Relaxed surfaces of ScMn6Si6 (P6/mmm)

Miller indices refer to the conventional cell with roughly a = 5.0 Å, c = 7.8 Å. A slab's termination, or an adsorbate's site, needn't be the most stable one. Unless it was free, the lattice is the bulk crystal's, which may come from another functional.

A (10-10) slab (36 Mn, 6 Sc and 36 Si atoms), relaxed in r2SCAN with the first 26 atoms held:
78
Lattice="4.9919 0 0 0 15.6356 0 0 0 26.4284" pbc="T T F"
Si 0 0 11.773
Si 0 3.909 11.773
Si 0 7.818 11.773
Si 0 11.727 11.773
Mn 1.248 1.956 12.494
Mn 3.744 1.956 12.494
Mn 1.248 5.862 12.494
Mn 3.744 5.862 12.494
Mn 1.248 9.774 12.494
Mn 3.744 9.774 12.494
Mn 1.248 13.679 12.494
Mn 3.744 13.679 12.494
Si 2.496 0 13.214
Si 2.496 3.909 13.214
Si 2.496 7.818 13.214
Si 2.496 11.727 13.214
Sc 0 0 14.655
Mn 2.496 1.956 14.655
Si 0 2.699 14.655
Si 0 5.119 14.655
Mn 2.496 5.862 14.655
Sc 0 7.818 14.655
Mn 2.496 9.774 14.655
Si 0 10.516 14.655
Si 0 12.937 14.655
Mn 2.496 13.679 14.655
Si 2.496 0 7.547
Si 2.496 7.818 7.547
Si 2.496 3.909 7.772
Si 2.496 11.727 7.772
Mn 1.3 1.952 8.211
Mn 3.692 1.952 8.211
Mn 1.3 5.866 8.211
Mn 3.692 5.866 8.211
Mn 1.3 9.77 8.211
Mn 3.692 9.77 8.211
Mn 1.3 13.684 8.211
Mn 3.692 13.684 8.211
Si 0 0 8.705
Si 0 7.818 8.705
Si 0 3.909 8.886
Si 0 11.727 8.886
Mn 0 1.943 10.31
Mn 0 5.875 10.31
Mn 0 9.76 10.31
Mn 0 13.693 10.31
Sc 2.496 0 10.374
Si 2.496 2.701 10.405
Si 2.496 5.117 10.405
Sc 2.496 7.818 10.374
Si 2.496 10.519 10.405
Si 2.496 12.935 10.405
Si 2.496 0 16.068
Si 2.496 7.818 16.068
Si 2.496 3.909 16.156
Si 2.496 11.727 16.156
Mn 1.241 1.938 16.796
Mn 3.751 1.938 16.796
Mn 1.241 5.88 16.796
Mn 3.751 5.88 16.796
Mn 1.241 9.755 16.796
Mn 3.751 9.755 16.796
Mn 1.241 13.698 16.796
Mn 3.751 13.698 16.796
Si 0 3.909 17.261
Si 0 11.727 17.261
Si 0 0 17.533
Si 0 7.818 17.533
Si 2.496 2.694 18.828
Si 2.496 5.124 18.828
Si 2.496 10.512 18.828
Si 2.496 12.942 18.828
Sc 2.496 0 18.88
Sc 2.496 7.818 18.88
Mn 0 1.905 19.118
Mn 0 5.913 19.118
Mn 0 9.723 19.118
Mn 0 13.73 19.118

A (10-11) slab (36 Mn, 6 Sc and 36 Si atoms), relaxed in r2SCAN:
78
Lattice="4.9919 0 0 0 17.867 0 0 0 25.0783" pbc="T T F"
Si 2.496 0.635 7.541
Si 0 9.568 7.541
Mn 0 7.151 7.623
Mn 2.496 16.085 7.623
Si 2.496 6.385 7.677
Si 0 15.319 7.677
Mn 1.22 2.673 7.827
Mn 3.772 2.673 7.827
Mn 1.276 11.606 7.827
Mn 3.716 11.606 7.827
Si 0 4.742 8.21
Si 2.496 13.675 8.21
Sc 0 -0.001 8.706
Sc 2.496 8.932 8.706
Si 2.496 4.147 9.338
Si 0 13.081 9.338
Mn 2.496 1.738 9.741
Mn 1.226 6.176 9.729
Mn 3.766 6.176 9.729
Mn 0 10.671 9.741
Mn 1.27 15.11 9.729
Mn 3.722 15.11 9.729
Si 0 8.258 9.972
Si 2.496 17.192 9.972
Si 0 2.3 10.138
Si 2.496 11.233 10.138
Si 0 4.46 11.256
Si 2.496 7.535 11.275
Si 2.496 13.393 11.256
Si 0 16.468 11.275
Mn 1.253 0.647 11.603
Mn 3.739 0.647 11.603
Mn 2.496 5.133 11.576
Mn 1.243 9.58 11.603
Mn 3.749 9.58 11.603
Mn 0 14.066 11.576
Si 2.496 2.709 11.934
Si 0 11.642 11.934
Sc 0 6.841 12.539
Sc 2.496 15.775 12.539
Si 0 2.041 13.145
Si 2.496 10.974 13.145
Mn 1.243 4.103 13.476
Mn 3.749 4.103 13.476
Mn 2.496 8.55 13.502
Mn 1.253 13.036 13.476
Mn 3.739 13.036 13.476
Mn 0 17.483 13.502
Si 2.496 0.289 13.823
Si 2.496 6.148 13.803
Si 0 9.223 13.823
Si 0 15.081 13.803
Si 2.496 2.45 14.94
Si 0 11.383 14.94
Si 0 5.424 15.107
Si 2.496 14.358 15.107
Mn 0 3.012 15.338
Mn 1.226 7.507 15.35
Mn 3.766 7.507 15.35
Mn 2.496 11.945 15.338
Mn 1.27 16.44 15.35
Mn 3.722 16.44 15.35
Si 0 0.602 15.74
Si 2.496 9.536 15.74
Sc 2.496 4.751 16.372
Sc 0 13.684 16.372
Si 2.496 0.007 16.868
Si 0 8.941 16.868
Mn 1.276 2.076 17.251
Mn 3.716 2.076 17.251
Mn 1.22 11.01 17.251
Mn 3.772 11.01 17.251
Si 2.496 7.297 17.401
Si 0 16.231 17.401
Si 0 4.114 17.537
Mn 0 6.532 17.455
Si 2.496 13.048 17.537
Mn 2.496 15.465 17.455

A (11-20) slab (60 Mn, 10 Sc and 60 Si atoms), relaxed in r2SCAN with the first 52 atoms held:
130
Lattice="8.6463 0 0 0 15.6356 0 0 0 26.1319" pbc="T T F"
Mn 2.162 1.956 11.194
Mn 6.485 1.956 11.194
Mn 2.162 5.862 11.194
Mn 6.485 5.862 11.194
Mn 2.162 9.774 11.194
Mn 6.485 9.774 11.194
Mn 2.162 13.679 11.194
Mn 6.485 13.679 11.194
Sc 0 0 12.442
Si 2.882 0 12.442
Si 5.764 0 12.442
Mn 4.323 1.956 12.442
Si 0 2.699 12.442
Si 2.882 3.909 12.442
Si 5.764 3.909 12.442
Si 0 5.119 12.442
Mn 4.323 5.862 12.442
Sc 0 7.818 12.442
Si 2.882 7.818 12.442
Si 5.764 7.818 12.442
Mn 4.323 9.774 12.442
Si 0 10.516 12.442
Si 2.882 11.727 12.442
Si 5.764 11.727 12.442
Si 0 12.937 12.442
Mn 4.323 13.679 12.442
Mn 2.162 1.956 13.69
Mn 6.485 1.956 13.69
Mn 2.162 5.862 13.69
Mn 6.485 5.862 13.69
Mn 2.162 9.774 13.69
Mn 6.485 9.774 13.69
Mn 2.162 13.679 13.69
Mn 6.485 13.679 13.69
Si 1.441 0 14.938
Sc 4.323 0 14.938
Si 7.205 0 14.938
Mn 0 1.956 14.938
Si 4.323 2.699 14.938
Si 1.441 3.909 14.938
Si 7.205 3.909 14.938
Si 4.323 5.119 14.938
Mn 0 5.862 14.938
Si 1.441 7.818 14.938
Sc 4.323 7.818 14.938
Si 7.205 7.818 14.938
Mn 0 9.774 14.938
Si 4.323 10.516 14.938
Si 1.441 11.727 14.938
Si 7.205 11.727 14.938
Si 4.323 12.937 14.938
Mn 0 13.679 14.938
Mn 4.323 1.98 7.433
Mn 4.323 5.838 7.433
Mn 4.323 9.798 7.433
Mn 4.323 13.655 7.433
Sc 0 0 7.577
Si 2.894 0 7.563
Si 5.752 0 7.563
Sc 0 7.818 7.577
Si 2.894 7.818 7.563
Si 5.752 7.818 7.563
Si 0 2.71 7.766
Si 2.871 3.909 7.803
Si 5.776 3.909 7.803
Si 0 5.108 7.766
Si 0 10.528 7.766
Si 2.871 11.727 7.803
Si 5.776 11.727 7.803
Si 0 12.925 7.766
Mn 2.13 1.927 8.655
Mn 6.516 1.927 8.655
Mn 2.13 5.891 8.655
Mn 6.516 5.891 8.655
Mn 2.13 9.745 8.655
Mn 6.516 9.745 8.655
Mn 2.13 13.708 8.655
Mn 6.516 13.708 8.655
Si 1.377 3.909 9.941
Si 7.269 3.909 9.941
Si 1.377 11.727 9.941
Si 7.269 11.727 9.941
Si 1.462 0 9.963
Sc 4.323 0 10.001
Si 7.184 0 9.963
Mn 0 1.918 10.019
Si 4.323 2.695 9.971
Si 4.323 5.123 9.971
Mn 0 5.9 10.019
Si 1.462 7.818 9.963
Sc 4.323 7.818 10.001
Si 7.184 7.818 9.963
Mn 0 9.735 10.019
Si 4.323 10.512 9.971
Si 4.323 12.941 9.971
Mn 0 13.718 10.019
Mn 2.185 1.948 16.212
Mn 6.462 1.948 16.212
Mn 2.185 5.87 16.212
Mn 6.462 5.87 16.212
Mn 2.185 9.766 16.212
Mn 6.462 9.766 16.212
Mn 2.185 13.688 16.212
Mn 6.462 13.688 16.212
Si 0 2.72 17.209
Si 0 5.098 17.209
Si 0 10.538 17.209
Si 0 12.916 17.209
Sc 0 0 17.318
Sc 0 7.818 17.318
Mn 4.323 2.011 17.514
Si 2.75 3.909 17.535
Si 5.896 3.909 17.535
Mn 4.323 5.807 17.514
Mn 4.323 9.829 17.514
Si 2.75 11.727 17.535
Si 5.896 11.727 17.535
Mn 4.323 13.625 17.514
Si 2.863 0 17.571
Si 5.783 0 17.571
Si 2.863 7.818 17.571
Si 5.783 7.818 17.571
Mn 1.782 1.926 18.79
Mn 6.864 1.926 18.79
Mn 1.782 5.892 18.79
Mn 6.864 5.892 18.79
Mn 1.782 9.744 18.79
Mn 6.864 9.744 18.79
Mn 1.782 13.71 18.79
Mn 6.864 13.71 18.79

A (20-21) slab (36 Mn, 6 Sc and 36 Si atoms, net moment 0.5 μB), relaxed in r2SCAN with the first 28 atoms held:
78
Lattice="4.9919 0 0 2.496 16.2222 0 0 0 27.0532" pbc="T T F"
Si 4.992 10.535 11.27
Sc 2.496 6.383 11.617
Si 4.992 2.231 11.964
Mn 1.248 0.157 12.138
Mn 3.744 0.157 12.138
Mn 4.992 8.268 12.138
Si 2.496 8.984 12.336
Si 4.992 14.302 12.311
Si 4.992 5.999 13.006
Si 2.496 11.317 12.981
Mn 1.248 3.922 13.179
Mn 3.744 3.922 13.179
Mn 4.992 12.033 13.179
Si 2.496 1.847 13.353
Sc 2.496 13.918 13.7
Si 4.992 9.766 14.047
Mn 1.248 7.692 14.222
Mn 3.744 7.692 14.222
Mn 4.992 15.803 14.222
Si 4.992 0.297 14.419
Si 2.496 5.615 14.395
Si 4.992 2.63 15.064
Si 4.992 13.534 15.089
Mn 2.496 3.345 15.262
Mn 3.744 11.457 15.262
Mn 6.24 11.457 15.262
Si 2.496 9.382 15.436
Sc 4.992 5.231 15.784
Sc 4.992 7.515 7.638
Mn 2.496 9.456 7.883
Mn 1.275 1.23 7.966
Mn 3.717 1.23 7.966
Si 2.496 3.283 8.005
Si 2.496 15.4 8.192
Si 4.992 10.071 8.325
Si 2.496 7.162 8.768
Mn 2.496 13.087 8.861
Mn 1.281 5.08 9.011
Mn 3.711 5.08 9.011
Si 4.992 12.359 9.039
Si 4.992 3.002 9.144
Sc 4.992 15.035 9.459
Mn 4.992 0.77 10.065
Mn 3.732 8.81 10.094
Mn 6.252 8.81 10.094
Si 2.496 10.87 10.052
Si 2.496 1.408 10.327
Si 4.992 6.752 10.262
Si 2.496 3.753 10.944
Si 2.496 14.698 10.874
Mn 4.992 4.497 11.084
Mn 3.73 12.622 11.127
Mn 6.254 12.622 11.127
Si 2.496 1.045 16.193
Mn 2.496 7.094 16.331
Mn 3.73 15.193 16.264
Mn 6.254 15.193 16.264
Si 4.992 7.865 16.442
Si 2.496 13.138 16.537
Si 4.992 10.224 17.072
Si 4.992 0.727 17.292
Mn 1.228 2.775 17.307
Mn 3.764 2.775 17.307
Si 2.496 4.807 17.334
Mn 2.496 10.863 17.336
Sc 4.992 12.83 17.931
Si 2.496 8.65 18.216
Mn 1.192 6.575 18.383
Mn 3.8 6.575 18.383
Si 4.992 15.536 18.353
Si 4.992 4.461 18.496
Mn 2.496 14.798 18.544
Si 2.496 1.654 19.09
Si 2.496 12.479 19.188
Si 4.992 8.39 19.383
Mn 3.774 10.435 19.413
Mn 6.21 10.435 19.413
Mn 4.992 1.987 19.512
